Relaxed point defects in Al2Si4O11 (P-1)

Each is one defect in a periodic cell, named by the atoms that it adds and removes. Nearby atoms may have rearranged, and its site needn't be the most stable one. Unless it was free, the lattice is the bulk crystal's, which may come from another functional.

O in place of one Al atom (Al7O45Si16, charge -5), loosely relaxed in r2SCAN+rVV10:
68
Lattice="10.3635 0.0062 0.0356 0.7719 4.7227 -9.2026 4.9682 9.111 0.0034" pbc="T T T"
Al 7.074 8.47 -9.179
O 8.542 9.335 -9.171
Al 4.597 10.02 -9.09
Al 14.71 13.026 -9.135
O 3.383 8.933 -8.644
O 8.272 4.848 -8.064
O 6.78 7.055 -8.094
O 6.108 9.705 -8.062
O 9.364 11.764 -8.07
O 3.683 5.242 -8.009
O 11.542 7.182 -8.017
O 11.263 9.884 -8.005
O 14.423 11.463 -7.971
O 10.536 4.689 -7.705
Si 9.25 5.158 -6.689
Si 3.831 5.488 -6.466
Si 6.639 6.893 -6.454
Si 11.544 6.958 -6.454
Si 6.382 9.9 -6.467
Si 9.024 11.649 -6.48
Si 11.468 9.935 -6.414
Si 14.198 11.433 -6.372
O 7.585 10.95 -6.23
O 5.139 6.39 -6.103
O 12.777 10.77 -5.998
O 7.784 5.924 -5.949
O 2.486 6.171 -5.879
O 10.155 6.352 -5.917
O 6.784 8.44 -5.904
O 4.063 3.995 -5.781
O 11.611 8.472 -5.775
O 5.031 10.483 -5.789
O 10.156 10.705 -5.797
O 9.194 3.783 -5.718
O 11.302 3.247 -3.384
O 8.493 7.751 -3.422
O 13.612 7.911 -3.398
O 7.121 9.965 -3.354
O 11.997 10.078 -3.352
O 6.143 3.49 -3.304
O 9.676 5.362 -3.314
O 5.906 7.551 -3.258
O 4.486 5.618 -3.232
O 3.555 3.085 -3.102
O 11.07 7.591 -3.115
O 8.725 2.946 -2.908
Si 9.673 6.891 -2.751
Si 12.3 8.568 -2.762
Si 2.147 2.348 -2.726
Si 7.212 2.433 -2.698
Si 10.004 3.919 -2.682
Si 4.739 4.141 -2.726
Si 7.148 8.431 -2.744
Si 4.447 7.266 -2.449
O 4.668 8.557 -1.364
O 1.875 2.308 -1.185
O 9.495 6.765 -1.155
O 7.332 8.348 -1.181
O 12.448 8.783 -1.165
O 6.902 2.319 -1.107
O 4.935 4.17 -1.087
O 10.291 4.173 -1.088
O 3.645 6.5 -1.139
O 9.919 9.385 -0.526
Al 6.478 0.835 -0.095
Al 11.577 3.425 0.031
Al 9.232 5.488 0.018
Al 8.547 8.534 0.005

O in place of one Al atom (Al7O45Si16, charge -2, atomic moments summing to 0.8 μB), loosely relaxed in r2SCAN+rVV10:
68
Lattice="10.3635 0.0062 0.0356 0.7719 4.7227 -9.2026 4.9682 9.111 0.0034" pbc="T T T"
Al 7.042 8.437 -9.162
Al 9.919 10.198 -9.175
Al 9.387 13.23 -9.17
O 8.478 9.304 -9.063
Al 14.715 12.948 -9.09
O 5.962 13.308 -8.235
O 5.976 9.618 -8.056
O 9.276 11.74 -8.079
O 8.762 5.096 -8.028
O 3.757 5.296 -8.042
O 6.811 7.007 -8.039
O 11.676 7.214 -8.011
O 11.197 9.838 -8.01
O 14.331 11.505 -8.045
Si 3.779 5.465 -6.486
Si 11.588 7.023 -6.458
Si 6.28 9.906 -6.47
Si 8.917 11.632 -6.498
Si 8.984 5.309 -6.404
Si 6.495 6.94 -6.427
Si 11.349 9.951 -6.419
Si 14.09 11.427 -6.429
O 7.447 10.984 -6.272
O 10.193 6.284 -6.065
O 5.035 6.421 -6.032
O 12.641 10.868 -6.047
O 2.445 6.155 -5.861
O 6.681 8.455 -5.866
O 9.248 3.817 -5.834
O 3.982 3.98 -5.798
O 7.604 5.925 -5.819
O 4.889 10.471 -5.849
O 10.023 10.665 -5.798
O 11.562 8.496 -5.734
O 11.241 3.298 -3.466
O 8.568 7.826 -3.478
O 6.948 9.946 -3.471
O 9.625 5.401 -3.402
O 6.07 3.336 -3.342
O 4.377 5.424 -3.306
O 13.731 7.889 -3.303
O 12.068 9.984 -3.285
O 3.481 2.939 -3.051
O 5.957 7.51 -3.109
O 8.669 2.965 -2.995
O 11.157 7.502 -2.944
Si 1.994 2.314 -2.779
Si 7.233 8.489 -2.786
Si 7.207 2.377 -2.698
Si 4.684 3.938 -2.736
Si 9.94 3.951 -2.743
Si 4.52 6.927 -2.721
Si 9.667 6.89 -2.735
Si 12.37 8.51 -2.678
O 1.62 2.234 -1.264
O 9.335 6.747 -1.177
O 7.431 8.565 -1.231
O 6.895 2.283 -1.095
O 4.964 4.188 -1.136
O 10.133 4.193 -1.141
O 4.23 6.834 -1.091
O 12.694 8.771 -1.091
O 0.097 0.2 -0.189
O 10.203 9.101 -0.213
Al 11.476 3.478 -0.103
O 2.468 4.5 -0.072
Al 6.649 0.851 0.007
Al 3.893 5.363 -0.014

O in place of one Al atom (Al7O45Si16, charge -4, atomic moments summing to 0.9 μB), loosely relaxed in r2SCAN+rVV10:
68
Lattice="10.3635 0.0062 0.0356 0.7719 4.7227 -9.2026 4.9682 9.111 0.0034" pbc="T T T"
Al 7.009 8.438 -9.182
O 8.459 9.311 -9.168
Al 14.836 13.078 -9.16
Al 9.337 13.186 -9.175
Al 4.628 10.075 -9.099
O 3.279 9.097 -8.881
O 8.694 5.198 -8.222
O 6.758 7.023 -8.095
O 9.31 11.693 -8.052
O 3.744 5.203 -7.98
O 11.665 7.095 -7.993
O 6.039 9.657 -8.036
O 11.181 9.755 -8.006
O 14.286 11.506 -8.016
O 10.761 4.44 -7.616
Si 9.374 5.191 -6.68
Si 6.692 6.87 -6.457
Si 8.966 11.581 -6.459
Si 3.919 5.423 -6.437
Si 11.696 6.95 -6.418
Si 6.319 9.871 -6.446
Si 11.416 9.896 -6.417
Si 14.117 11.429 -6.412
O 7.497 10.946 -6.212
O 7.901 5.94 -6.017
O 5.25 6.272 -6.039
O 12.666 10.835 -6.028
O 10.32 6.29 -5.908
O 6.762 8.417 -5.891
O 9.181 3.796 -5.789
O 4.085 3.923 -5.759
O 2.621 6.176 -5.826
O 11.705 8.458 -5.758
O 4.926 10.447 -5.833
O 10.067 10.583 -5.798
O 11.205 3.285 -3.414
O 8.539 7.856 -3.403
O 7.096 10.034 -3.398
O 6.053 3.452 -3.323
O 9.537 5.371 -3.312
O 13.613 7.878 -3.346
O 11.943 10.01 -3.311
O 4.456 5.665 -3.157
O 5.97 7.603 -3.23
O 3.455 3.175 -3.109
O 11.08 7.488 -3.076
O 8.635 2.927 -2.977
Si 2.061 2.414 -2.748
Si 7.135 2.402 -2.726
Si 9.89 3.916 -2.707
Si 4.685 4.156 -2.718
Si 9.631 6.885 -2.73
Si 7.195 8.535 -2.747
Si 12.274 8.511 -2.724
Si 4.535 7.321 -2.484
O 4.564 8.903 -1.538
O 1.764 2.324 -1.216
O 7.309 8.483 -1.169
O 6.851 2.294 -1.131
O 4.884 4.157 -1.084
O 10.159 4.154 -1.106
O 9.376 6.765 -1.138
O 12.457 8.645 -1.119
O 4.203 6.728 -0.948
O 10.033 9.236 -0.365
Al 6.559 0.841 -0.083
Al 11.484 3.458 0.002
Al 9.15 5.449 0.023

O in place of one Si atom (Al8O45Si15, charge -2), loosely relaxed in r2SCAN+rVV10:
68
Lattice="10.3635 0.0062 0.0356 0.7719 4.7227 -9.2026 4.9682 9.111 0.0034" pbc="T T T"
Al 12.235 8.316 -9.159
Al 14.658 13.238 -9.164
O 6.083 4.626 -8.99
Al 2.391 5.442 -8.974
O 0.85 4.735 -8.864
Al 9.565 12.942 -8.936
O 6.615 7.179 -8.16
O 5.843 9.786 -8.249
O 14.262 11.748 -8.168
O 8.708 5.368 -8.096
O 11.172 9.42 -7.998
O 9.386 11.394 -8.017
O 12.24 7.009 -7.899
O 3.573 4.863 -7.728
Si 6.081 9.969 -6.629
Si 13.956 11.615 -6.576
Si 8.918 5.513 -6.488
Si 6.333 7.015 -6.533
Si 8.946 11.246 -6.464
Si 11.766 6.843 -6.351
Si 11.42 9.736 -6.414
O 7.401 10.827 -6.319
O 12.53 10.912 -6.258
O 4.987 6.262 -6.196
O 10.215 6.409 -6.176
O 6.265 8.523 -5.968
O 4.78 10.696 -5.997
O 9.042 3.988 -5.918
Si 3.849 5.127 -5.888
O 7.606 6.232 -5.905
O 4.224 3.527 -5.768
O 9.976 10.163 -5.814
O 2.328 5.751 -5.683
O 11.915 8.351 -5.722
O 4.087 5.145 -4.109
O 5.971 3.382 -3.539
O 12.006 10.062 -3.43
O 11.185 3.104 -3.264
O 9.792 5.416 -3.281
O 13.935 8.267 -3.207
O 6.923 9.791 -3.212
Si 4.554 4.056 -3.054
O 8.909 8.068 -3.146
O 8.547 3.058 -3.004
O 3.445 2.85 -2.919
O 11.38 7.46 -2.857
Si 7.057 2.464 -2.816
O 6.476 7.059 -2.84
Si 9.896 3.901 -2.693
Si 12.405 8.674 -2.694
Si 2.011 2.175 -2.636
Si 9.866 6.908 -2.589
O 3.753 6.968 -2.631
Si 7.342 8.301 -2.58
O 4.848 4.506 -1.456
O 6.577 2.357 -1.25
O 4.033 7.126 -1.173
O 10.077 4.03 -1.076
O 12.621 9.07 -1.13
O 1.687 2.124 -1.026
O 9.513 6.698 -1.017
O 7.568 8.72 -0.943
Al 3.798 5.578 -0.252
Al 6.061 3.865 -0.182
O 12.76 4.657 -0.163
Al 6.539 1.025 0.002
O 7.611 4.506 -0.002
Al 9.116 5.281 0.019

O in place of one Si atom (Al8O45Si15, charge -4), loosely relaxed in r2SCAN+rVV10:
68
Lattice="10.3635 0.0062 0.0356 0.7719 4.7227 -9.2026 4.9682 9.111 0.0034" pbc="T T T"
O 8.519 9.297 -9.057
Al 12.305 8.246 -9.009
Al 10.014 10.059 -9.036
Al 9.437 12.978 -9.033
Al 2.207 5.393 -8.945
O 8.521 5.047 -8.124
O 6.783 7.111 -8.14
O 6.038 9.814 -8.06
O 14.424 11.632 -8.071
O 3.389 4.674 -7.946
O 11.283 9.454 -7.916
O 9.67 11.564 -7.866
O 12.05 6.884 -7.85
O 4.601 7.709 -6.891
Si 6.219 7.163 -6.553
Si 8.713 5.422 -6.53
Si 6.353 10.024 -6.483
Si 14.137 11.535 -6.473
O 9.878 6.514 -6.385
Si 11.511 9.7 -6.315
Si 9.142 11.501 -6.312
Si 11.547 6.69 -6.245
O 7.608 11.015 -6.235
O 12.76 10.735 -6.137
O 7.325 6.009 -5.96
O 9.038 3.938 -5.88
O 6.793 8.586 -5.878
O 4.846 6.6 -5.832
O 5.025 10.737 -5.83
O 11.757 8.257 -5.668
O 10.142 10.325 -5.713
O 12.126 5.58 -5.357
O 4.388 3.633 -5.327
Si 4.563 3.856 -3.711
O 6.122 3.398 -3.514
O 4.245 5.406 -3.472
O 13.638 7.923 -3.412
O 11.998 10.028 -3.412
O 8.45 7.613 -3.315
O 6.97 9.844 -3.256
O 11.278 3.13 -3.166
O 9.713 5.304 -3.219
O 5.838 7.455 -3.057
O 3.523 2.832 -2.99
O 8.67 2.926 -2.967
O 11.038 7.57 -2.963
Si 7.148 2.412 -2.771
Si 4.354 6.863 -2.834
Si 12.291 8.554 -2.787
Si 7.134 8.331 -2.682
Si 2.099 2.205 -2.577
Si 9.953 3.836 -2.586
Si 9.67 6.808 -2.619
O 6.83 2.311 -1.195
O 5.032 4.339 -1.173
O 3.966 6.824 -1.239
O 12.528 8.825 -1.202
O 7.354 8.451 -1.104
O 1.811 2.076 -0.977
O 10.162 4.014 -0.98
O 9.414 6.679 -1.025
O 10.022 9.199 -0.26
Al 3.976 5.334 -0.156
O 10.248 0.085 -0.109
Al 6.487 0.948 -0.052
Al 6.232 3.825 -0.046
O 12.819 4.593 -0.037
Al 13.803 8.281 -0.039

O in place of one Si atom (Al8O45Si15, charge -3, atomic moments summing to 0.8 μB), loosely relaxed in r2SCAN+rVV10:
68
Lattice="10.3635 0.0062 0.0356 0.7719 4.7227 -9.2026 4.9682 9.111 0.0034" pbc="T T T"
Al 2.198 5.405 -9.011
Al 12.278 8.268 -9.046
O 8.52 9.288 -9.005
Al 9.996 10.087 -9.031
Al 9.431 13.013 -9.016
O 8.539 5.063 -8.099
O 6.77 7.107 -8.138
O 6.03 9.785 -8.052
O 14.415 11.633 -8.055
O 3.402 4.783 -7.962
O 12.008 6.899 -7.897
O 11.277 9.473 -7.925
O 9.653 11.596 -7.845
O 4.538 7.583 -6.876
Si 6.305 7.13 -6.557
Si 8.744 5.39 -6.504
Si 6.348 10.03 -6.483
Si 14.13 11.519 -6.463
O 9.915 6.471 -6.304
Si 11.563 6.709 -6.307
Si 11.513 9.696 -6.323
Si 9.147 11.479 -6.286
O 7.608 10.991 -6.22
O 12.761 10.72 -6.125
O 4.85 6.522 -5.954
O 9.041 3.916 -5.852
O 7.356 5.999 -5.932
O 6.708 8.564 -5.864
O 5.016 10.715 -5.827
O 11.784 8.241 -5.696
O 10.141 10.296 -5.711
O 12.233 5.555 -5.479
O 4.387 3.607 -5.296
Si 4.585 3.852 -3.689
O 6.145 3.399 -3.503
O 4.266 5.417 -3.5
O 13.625 7.895 -3.403
O 12.009 10.021 -3.397
O 8.432 7.653 -3.309
O 6.938 9.871 -3.273
O 11.289 3.194 -3.198
O 9.688 5.337 -3.237
O 5.826 7.471 -3.051
O 3.525 2.843 -2.97
O 8.688 2.925 -2.963
O 11.028 7.567 -2.959
Si 7.167 2.408 -2.765
Si 4.354 6.856 -2.806
Si 12.287 8.545 -2.773
Si 7.114 8.366 -2.678
Si 2.083 2.235 -2.603
Si 9.949 3.87 -2.607
Si 9.642 6.835 -2.613
O 6.852 2.313 -1.18
O 5.047 4.348 -1.193
O 3.956 6.804 -1.222
O 12.524 8.812 -1.185
O 7.336 8.505 -1.097
O 1.757 2.101 -1.011
O 10.162 4.067 -1.002
O 9.37 6.707 -1.019
Al 3.987 5.314 -0.153
O 10.034 9.206 -0.23
Al 6.512 0.932 -0.06
Al 6.247 3.82 -0.07
O 15.206 9.185 -0.11
O 2.496 4.534 0.001
Al 13.802 8.267 -0.027

Al in place of one O atom (Al9O43Si16, charge +1), loosely relaxed in r2SCAN+rVV10:
68
Lattice="10.3635 0.0062 0.0356 0.7719 4.7227 -9.2026 4.9682 9.111 0.0034" pbc="T T T"
Al 2.244 5.645 -9.178
Al 6.989 8.424 -9.16
Al 9.883 10.101 -9.162
Al 9.552 12.954 -9.154
Al 14.569 13.101 -9.116
O 8.46 9.223 -9.02
O 14.499 11.626 -8.117
O 3.487 5 -8.042
O 8.774 5.196 -8.048
O 6.819 7.01 -8.021
O 11.983 7.014 -8.049
O 5.865 9.444 -8
O 11.221 9.603 -8.031
O 9.414 11.57 -7.999
Si 14.166 11.503 -6.489
Si 3.743 5.232 -6.422
Si 8.98 5.375 -6.41
Si 6.444 6.866 -6.435
Si 11.683 6.942 -6.422
Si 6.214 9.782 -6.442
Si 11.478 9.881 -6.435
Si 8.965 11.387 -6.433
O 7.512 10.721 -6.262
O 5.007 6.192 -6.215
O 10.191 6.401 -6.154
O 12.685 10.934 -6.244
O 9.321 3.887 -5.879
O 4.909 10.538 -5.85
O 3.982 3.764 -5.786
O 2.402 5.917 -5.834
O 7.602 5.93 -5.791
O 11.857 8.428 -5.814
O 10.115 10.455 -5.774
O 6.455 8.334 -5.735
O 6.025 3.35 -3.416
O 11.214 3.351 -3.366
O 4.341 5.427 -3.375
O 9.578 5.45 -3.383
O 8.4 7.817 -3.4
O 6.806 9.987 -3.386
O 12.052 10.026 -3.381
O 13.625 7.854 -3.344
O 3.456 2.919 -2.993
O 8.62 3.002 -3
O 11.009 7.633 -2.95
Si 1.967 2.375 -2.76
Si 4.673 3.959 -2.768
Si 7.105 8.532 -2.779
Si 7.15 2.402 -2.746
Si 9.861 3.988 -2.743
Si 9.587 6.927 -2.726
Si 12.303 8.564 -2.743
O 5.806 7.549 -2.648
Si 4.244 6.839 -2.535
O 1.609 2.245 -1.162
O 4.954 4.2 -1.168
O 6.803 2.287 -1.147
O 10.091 4.219 -1.137
O 9.234 6.789 -1.131
O 7.421 8.761 -1.14
O 12.606 8.83 -1.137
Al 5.993 7.261 -0.497
O 12.841 4.645 -0.14
Al 3.972 5.423 -0.077
O 5.088 8.895 -0.108
Al 6.615 0.925 0.015
Al 11.426 3.75 0
O 10.193 9.108 0.019

Al in place of one O atom (Al9O43Si16, charge +3), loosely relaxed in r2SCAN+rVV10:
68
Lattice="10.3635 0.0062 0.0356 0.7719 4.7227 -9.2026 4.9682 9.111 0.0034" pbc="T T T"
Al 9.92 10.078 -9.174
Al 4.675 10.193 -9.167
Al 2.237 5.51 -9.15
Al 12.218 8.429 -9.116
Al 7.023 8.463 -9.148
Al 14.687 13.02 -9.095
O 8.478 9.273 -8.903
O 0.832 4.663 -8.79
O 3.659 5.102 -8.062
O 8.599 5.083 -8.013
O 6.702 7.062 -8.037
O 11.204 9.547 -7.988
O 6.013 9.766 -8.001
O 14.361 11.581 -8.003
O 9.379 11.652 -8.014
O 12.186 7.004 -7.918
Si 3.855 5.388 -6.509
Si 9.007 11.45 -6.479
Si 8.858 5.326 -6.424
Si 11.61 6.839 -6.404
Si 6.472 7.035 -6.425
Si 11.414 9.772 -6.369
Si 6.195 9.988 -6.407
Si 14.033 11.489 -6.407
O 10.157 6.26 -6.177
O 4.959 6.439 -6.069
O 12.599 10.823 -6.103
O 7.372 11.242 -6.004
O 9.159 3.869 -5.773
O 7.553 6.031 -5.77
O 6.622 8.546 -5.812
O 9.999 10.404 -5.793
O 4.863 10.603 -5.751
O 4.015 3.882 -5.748
O 2.317 5.601 -5.744
O 11.74 8.305 -5.727
Al 2.319 3.816 -4.86
O 11.309 3.375 -3.52
O 5.984 3.398 -3.37
O 9.678 5.458 -3.4
O 13.68 7.709 -3.36
O 8.553 7.884 -3.352
O 12.075 10.005 -3.352
O 7.081 10.066 -3.346
O 3.279 3.427 -3.237
O 5.925 7.587 -3.073
O 8.631 3.006 -3.047
O 11.151 7.546 -2.894
Si 9.85 3.995 -2.765
Si 7.145 2.402 -2.741
Si 4.79 4.312 -2.731
Si 4.523 6.848 -2.698
Si 9.691 6.936 -2.704
Si 7.203 8.521 -2.749
Si 12.411 8.533 -2.713
Si 2.037 2.39 -2.645
O 10.144 4.15 -1.162
O 1.616 2.232 -1.117
O 6.854 2.35 -1.13
O 4.945 4.266 -1.111
O 9.266 6.737 -1.129
O 4.208 6.863 -1.086
O 7.356 8.735 -1.124
O 12.744 8.868 -1.144
O 10.16 9.165 -0.276
O 2.5 4.561 -0.168
Al 8.778 8.247 -0.078
Al 6.626 0.9 -0.049

Al in place of one O atom (Al9O43Si16, charge +5), loosely relaxed in r2SCAN+rVV10:
68
Lattice="10.3635 0.0062 0.0356 0.7719 4.7227 -9.2026 4.9682 9.111 0.0034" pbc="T T T"
Al 7.39 5.667 -9.152
Al 2.772 5.863 -9.111
Al 12.105 8.492 -9.144
Al 9.789 10.118 -9.149
Al 14.202 12.691 -9.114
Al 9.597 12.92 -9.106
O 8.757 4.961 -8.048
O 12.108 6.947 -8.045
O 6.905 7.062 -7.997
O 5.854 9.538 -7.965
O 11.058 9.498 -7.985
O 9.337 11.565 -7.961
O 3.711 5.044 -7.916
O 14.481 11.458 -7.901
Si 9.016 5.238 -6.402
Si 11.756 6.823 -6.401
Si 6.576 6.918 -6.383
Si 6.26 9.829 -6.426
Si 11.307 9.751 -6.377
Si 8.93 11.44 -6.374
Si 14 11.401 -6.354
Si 3.915 5.273 -6.288
O 10.339 6.105 -6.242
O 7.377 10.945 -6.173
O 5.14 6.283 -6.059
O 12.574 10.754 -6.118
O 7.741 5.983 -5.781
O 11.74 8.311 -5.769
O 4.142 3.79 -5.689
O 9.185 3.758 -5.732
O 2.555 5.952 -5.743
O 6.582 8.419 -5.715
O 9.96 10.363 -5.733
O 4.791 10.382 -5.571
Al 14.923 10.12 -3.739
O 11.162 3.25 -3.395
O 11.937 9.996 -3.408
O 6.117 3.463 -3.336
O 9.471 5.395 -3.311
O 4.255 5.519 -3.28
O 13.981 8.379 -3.263
O 8.578 8.011 -3.23
O 6.434 9.963 -3.221
O 8.828 2.544 -3.085
O 3.499 2.905 -3.113
O 11.209 7.402 -3.019
O 6.008 7.448 -2.9
Si 4.675 4.007 -2.768
Si 12.274 8.565 -2.756
Si 2.025 2.446 -2.74
Si 7.118 2.355 -2.734
Si 9.837 3.943 -2.72
Si 9.673 6.908 -2.679
Si 4.504 6.984 -2.655
Si 7.177 8.497 -2.611
O 12.537 8.788 -1.164
O 6.894 2.293 -1.132
O 1.779 2.366 -1.141
O 9.974 4.064 -1.115
O 4.831 4.167 -1.133
O 9.364 6.795 -1.076
O 4.097 6.935 -1.054
O 7.359 8.838 -1.01
O 12.651 4.803 -0.164
O 5.183 0.096 -0.11
O 7.48 4.772 -0.131
Al 6.199 3.718 0.009
Al 3.874 5.315 -0.009

Al in place of one O atom (Al9O43Si16, charge -1), relaxed in r2SCAN+rVV10:
68
Lattice="10.3635 0.0062 0.0356 0.7719 4.7227 -9.2026 4.9682 9.111 0.0034" pbc="T T T"
Al 2.235 5.456 -9.174
O 0.772 4.664 -9.069
O 5.96 4.791 -9.085
Al 12.237 8.326 -9.137
O 3.284 9.198 -8.956
O 8.693 5.191 -8.051
O 6.826 7.163 -8.086
O 5.999 9.765 -8.128
O 14.346 11.648 -8.089
O 3.537 4.96 -8.031
O 12.104 6.938 -7.959
O 11.126 9.456 -7.991
O 9.408 11.528 -8.033
Si 3.882 5.239 -6.477
Si 8.958 5.365 -6.457
Si 6.496 7.004 -6.501
Si 6.213 9.953 -6.522
Si 9.002 11.405 -6.455
Si 14.051 11.508 -6.501
Si 11.743 6.847 -6.385
Si 11.431 9.775 -6.414
O 5.073 6.283 -6.258
O 7.489 10.904 -6.224
O 12.606 10.853 -6.224
O 10.279 6.243 -6.14
O 6.467 8.489 -5.873
O 4.868 10.597 -5.9
O 4.185 3.787 -5.826
O 9.129 3.878 -5.838
O 2.532 5.855 -5.756
O 7.667 6.114 -5.828
O 11.835 8.34 -5.758
O 10.053 10.368 -5.79
O 5.937 3.497 -3.403
Al 2.663 5.415 -3.428
O 11.962 10.201 -3.415
O 11.174 3.059 -3.334
O 9.786 5.442 -3.341
O 8.508 7.745 -3.317
O 6.736 9.768 -3.311
O 13.899 8.503 -3.231
O 8.563 3.158 -2.977
O 5.915 7.317 -2.966
O 11.105 7.804 -3.025
Si 4.281 7.034 -2.885
O 3.583 2.412 -2.848
Si 7.077 2.566 -2.767
Si 4.419 3.889 -2.821
Si 12.379 8.785 -2.755
Si 1.995 2.135 -2.696
Si 9.949 3.941 -2.724
Si 9.78 6.941 -2.711
Si 7.126 8.325 -2.698
O 6.737 2.365 -1.174
O 4.805 4.243 -1.195
O 4.006 6.886 -1.195
O 1.626 2.136 -1.092
O 10.178 4.139 -1.109
O 9.489 6.794 -1.098
O 7.42 8.615 -1.096
O 12.544 8.945 -1.127
Al 6.174 3.827 -0.09
O 7.642 4.661 -0.136
Al 3.853 5.453 -0.089
Al 6.601 0.978 -0.006
Al 9.166 5.354 -0.015
Al 8.798 8.2 0.015
Al 13.844 8.304 -0.027

Al in place of one O atom (Al9O43Si16, charge -3), loosely relaxed in r2SCAN+rVV10:
68
Lattice="10.3635 0.0062 0.0356 0.7719 4.7227 -9.2026 4.9682 9.111 0.0034" pbc="T T T"
O 5.853 4.794 -9.114
Al 2.184 5.526 -9.094
Al 9.413 13.003 -9.007
O 3.442 9.166 -8.797
O 8.571 5.111 -8.057
O 6.757 7.135 -8.089
O 11.84 7.07 -8.122
O 11.297 9.652 -8.062
O 6.138 9.823 -8.095
O 9.317 11.442 -8.096
O 14.429 11.683 -8.039
O 3.372 4.915 -7.895
Si 11.414 6.883 -6.567
Si 8.736 5.413 -6.47
Si 6.234 6.968 -6.538
Si 11.541 9.8 -6.458
Si 6.295 9.96 -6.475
Si 9.085 11.387 -6.475
Si 14.139 11.571 -6.454
O 4.739 6.454 -6.407
O 9.833 6.593 -6.284
Si 3.591 5.229 -6.067
O 1.854 5.599 -6.147
O 7.598 10.848 -6.118
O 12.738 10.834 -6.14
O 4.445 3.746 -5.994
O 7.328 5.946 -5.871
O 11.808 8.314 -5.868
O 6.419 8.458 -5.884
O 4.99 10.7 -5.862
O 9.14 3.966 -5.825
O 10.148 10.341 -5.842
Al 2.941 5.329 -3.68
O 9.816 5.422 -3.368
O 12.024 10.16 -3.381
O 11.283 3.05 -3.312
O 6.091 3.506 -3.328
O 8.494 7.723 -3.299
O 6.842 9.805 -3.268
O 13.908 8.434 -3.173
O 11.098 7.769 -3.096
O 8.689 3.085 -2.929
O 5.924 7.359 -2.936
O 3.751 2.394 -2.819
Si 4.544 3.93 -2.782
Si 4.306 6.947 -2.824
Si 2.151 2.177 -2.659
Si 7.185 2.518 -2.718
Si 10.055 3.936 -2.731
Si 9.779 6.923 -2.712
Si 12.381 8.706 -2.749
Si 7.137 8.344 -2.645
O 1.799 2.187 -1.053
O 6.815 2.297 -1.137
O 4.926 4.228 -1.126
O 10.3 4.196 -1.136
O 9.501 6.787 -1.117
O 4.093 6.887 -1.113
O 12.453 8.825 -1.113
O 7.376 8.613 -1.041
O 7.793 4.5 -0.102
Al 3.965 5.439 -0.055
O 10.248 0.134 -0.044
Al 6.522 0.917 -0.015
Al 11.588 3.688 0.027
Al 6.268 3.782 -0.039
Al 9.229 5.379 -0.038
Al 13.83 8.305 -0.04

Al in place of one O atom (Al9O43Si16, charge +2, atomic moments summing to 0.5 μB), loosely relaxed in r2SCAN+rVV10:
68
Lattice="10.3635 0.0062 0.0356 0.7719 4.7227 -9.2026 4.9682 9.111 0.0034" pbc="T T T"
O 6.1 4.936 -9.18
Al 12.026 8.341 -9.165
O 5.998 13.327 -9.187
Al 2.223 5.514 -9.086
Al 9.732 13.046 -9.115
Al 14.638 13.073 -9.073
O 5.853 9.534 -8.053
O 14.372 11.586 -8.147
O 3.599 5.069 -8.046
O 8.906 5.259 -8.041
O 11.868 6.895 -8.011
O 7.055 7.226 -8.043
O 10.948 9.481 -8.028
O 9.346 11.624 -8.037
Si 6.556 6.992 -6.482
Si 11.335 9.84 -6.459
Si 6.159 9.872 -6.469
Si 14.03 11.467 -6.521
Si 3.857 5.329 -6.429
Si 9.012 5.364 -6.383
Si 11.693 6.904 -6.361
Si 8.92 11.476 -6.438
O 5.115 6.31 -6.304
O 7.41 10.901 -6.335
O 12.537 10.906 -6.337
O 10.261 6.287 -5.991
O 9.208 3.84 -5.9
O 4.794 10.513 -5.889
O 4.079 3.846 -5.804
O 2.522 5.991 -5.811
O 7.654 6.011 -5.819
O 11.792 8.422 -5.827
O 6.532 8.452 -5.771
O 9.987 10.445 -5.791
O 5.909 3.31 -3.406
O 4.219 5.36 -3.369
O 11.148 3.209 -3.291
O 9.734 5.464 -3.315
O 8.534 7.79 -3.325
O 13.819 7.941 -3.276
O 12.083 10.063 -3.345
O 8.537 3.121 -3.2
O 6.756 9.798 -3.248
O 3.355 2.797 -3.009
O 11.206 7.632 -2.977
Si 7.135 2.469 -2.797
Si 4.532 3.877 -2.783
Si 9.823 3.956 -2.756
Si 1.89 2.22 -2.698
Si 9.79 6.949 -2.696
Si 7.171 8.353 -2.697
Si 12.451 8.622 -2.724
Si 4.244 6.747 -2.484
O 5.939 7.25 -2.519
O 4.76 4.1 -1.164
O 1.536 2.1 -1.098
O 6.967 2.484 -1.146
O 9.877 4.088 -1.105
O 9.54 6.869 -1.071
O 12.735 8.928 -1.118
O 7.459 8.447 -1.025
Al 6.193 6.94 -0.548
O 7.276 5.279 -0.406
Al 6.175 3.858 -0.078
Al 3.779 5.367 -0.083
Al 9.044 5.463 -0.057
Al 6.784 1.068 0.005
O 12.653 4.559 -0.033
